Relaxed structures: I-42d AgInTe2(110) on P42/mnm SnO2(100)

1 cell of AgInTe2(110) on 4 of SnO2(100), with [1-1-1] along [01-2]; the film is strained by +3.5% and +1.0% in the plane and −1.8% along its normal. The learned potential PET-MAD placed the film on the substrate, for up to three pairs of terminations. DFT then relaxed up to 6 Å on each side of the interface, with the rest of the substrate held and the rest of the film rigid, and the same atoms of each slab alone.

The interface (10 Ag, 10 In, 64 O, 32 Sn and 20 Te atoms), relaxed in r2SCAN+rVV10:
136
Lattice="6.4097 4.7519 0 -6.4097 4.7519 0 0 0 56" pbc="T T F"
O -0.001 1.725 7.372
O -3.206 6.477 7.372
O -0.001 6.477 7.372
O 3.204 6.477 7.372
Sn -1.603 2.321 8.406
Sn 1.601 2.321 8.406
Sn -1.604 7.073 8.406
Sn 1.601 7.073 8.406
O -3.205 3.425 9.265
O 0 3.425 9.265
O 3.205 3.425 9.265
O 0 8.177 9.265
O -4.809 5.725 9.923
O -1.604 5.725 9.923
O 1.601 5.725 9.923
O 4.806 5.725 9.923
Sn -0.001 0.005 10.808
Sn -3.206 4.757 10.808
Sn -0.001 4.757 10.808
Sn 3.203 4.757 10.808
O -4.809 3.822 11.716
O -1.604 3.822 11.716
O 1.601 3.822 11.716
O 4.806 3.822 11.716
O 0 1.451 12.267
O -3.205 6.203 12.267
O 0 6.203 12.267
O 3.205 6.203 12.267
Sn -1.602 2.376 13.18
Sn 1.602 2.376 13.18
Sn -1.602 7.128 13.18
Sn 1.602 7.128 13.18
O -3.205 3.299 14.103
O 0 3.3 14.103
O 3.205 3.299 14.103
O 0 8.052 14.103
O -4.807 5.676 14.632
O -1.602 5.676 14.632
O 1.602 5.675 14.632
O 4.807 5.676 14.632
Sn 0 0 15.556
Sn -3.205 4.752 15.556
Sn 0 4.752 15.556
Sn 3.205 4.752 15.556
O -4.807 3.828 16.479
O -1.602 3.828 16.479
O 1.602 3.828 16.479
O 4.807 3.828 16.479
O 0 1.452 17.008
O -3.205 6.204 17.008
O 0 6.204 17.008
O 3.205 6.204 17.008
Sn -1.602 2.376 17.932
Sn 1.602 2.376 17.932
Sn -1.602 7.128 17.932
Sn 1.602 7.128 17.932
O -3.205 3.299 18.855
O 0 3.3 18.855
O 3.205 3.299 18.855
O 0 8.052 18.855
O -4.807 5.676 19.384
O -1.602 5.676 19.384
O 1.602 5.675 19.384
O 4.807 5.676 19.384
Sn 0 0 20.308
Sn -3.205 4.752 20.308
Sn 0 4.752 20.308
Sn 3.205 4.752 20.308
O -4.813 3.816 21.208
O -1.599 3.818 21.211
O 1.597 3.822 21.209
O 4.815 3.812 21.209
O -0.002 1.447 21.777
O -3.209 6.177 21.783
O 0 6.183 21.784
O 3.212 6.187 21.777
Sn -1.591 2.388 22.687
Sn 1.586 2.4 22.679
Sn -1.593 7.121 22.68
Sn 1.598 7.135 22.671
O -3.205 3.359 23.512
O 3.216 3.353 23.484
O -0.013 3.389 23.59
O 0.001 8.103 23.586
O -4.822 5.801 24.2
O 1.634 5.809 24.215
O 4.805 5.809 24.246
O -1.622 5.777 24.252
Sn -3.24 4.701 24.985
Sn 3.2 4.664 24.995
Sn 0.041 4.763 25.148
Sn 0.008 9.481 25.125
O 1.667 3.868 25.966
O 4.766 3.923 25.987
O -1.697 3.925 26.051
O -4.758 4.009 26.063
Te 0.14 6.256 27.727
Te -0.163 1.415 27.939
In -1.324 3.957 28.171
Ag -1.486 8.382 28.298
In 1.587 1.377 30.108
Te -3.303 3.774 30.104
Te 3.02 3.799 30.148
Ag 1.581 6.184 30.112
Ag -1.625 3.785 32.334
In 4.763 3.792 32.343
Te -0.105 6.158 32.319
Te -0.094 1.421 32.369
Ag 1.58 1.406 34.605
Te -3.297 3.797 34.571
Te 3.098 3.783 34.62
In 1.558 6.169 34.596
Te -0.105 1.406 36.832
Ag 4.785 3.785 36.847
In -1.647 3.792 36.856
Te -0.094 6.173 36.882
In 1.558 1.417 39.109
Te -3.312 3.782 39.133
Te 3.113 3.797 39.084
Ag 1.58 6.158 39.118
Te -0.105 6.158 41.345
Te -0.094 1.421 41.395
Ag -1.625 3.785 41.36
In 4.763 3.792 41.369
Ag 1.58 1.406 43.63
Te -3.297 3.797 43.597
Te 3.098 3.783 43.646
In 1.558 6.169 43.622
Te -0.184 1.31 45.833
In -1.584 3.765 45.849
Te -0.146 6.202 45.872
Ag 4.453 3.736 46.095
Ag 2.115 5.831 47.398
In -4.337 6.237 47.449
Te -3.254 3.736 48.092
Te 3.247 3.651 48.58

The strained slab of I-42d AgInTe2(110) alone (10 Ag, 10 In and 20 Te atoms), relaxed in r2SCAN+rVV10:
40
Lattice="6.4097 4.7519 0 -6.4097 4.7519 0 0 0 34.56" pbc="T T F"
Te 0.044 6.076 6.721
Te -0.025 1.379 7.162
In -1.122 3.882 7.8
Ag -1.076 8.282 7.849
Ag 1.283 6.168 9.17
In 1.631 1.413 9.409
Te -3.359 3.711 9.434
Te 3.08 3.846 9.396
Ag -1.604 3.809 11.63
In 4.783 3.816 11.639
Te -0.084 6.182 11.615
Te -0.073 1.445 11.665
Ag 1.601 1.43 13.901
Te -3.276 3.821 13.867
Te 3.118 3.806 13.916
In 1.579 6.193 13.892
Te -0.084 1.43 16.128
Ag 4.806 3.809 16.143
In -1.626 3.816 16.152
Te -0.073 6.197 16.178
In 1.579 1.441 18.405
Te -3.291 3.806 18.429
Te 3.134 3.821 18.38
Ag 1.601 6.182 18.414
Te -0.084 6.182 20.641
Te -0.073 1.445 20.691
Ag -1.604 3.809 20.656
In 4.783 3.816 20.665
Ag 1.601 1.43 22.927
Te -3.276 3.821 22.893
Te 3.118 3.806 22.942
In 1.579 6.193 22.918
Te -0.163 1.334 25.129
In -1.563 3.788 25.146
Te -0.125 6.226 25.168
Ag 4.474 3.76 25.391
Ag 2.136 5.855 26.694
In -4.316 6.261 26.745
Te -3.233 3.76 27.388
Te 3.267 3.674 27.876
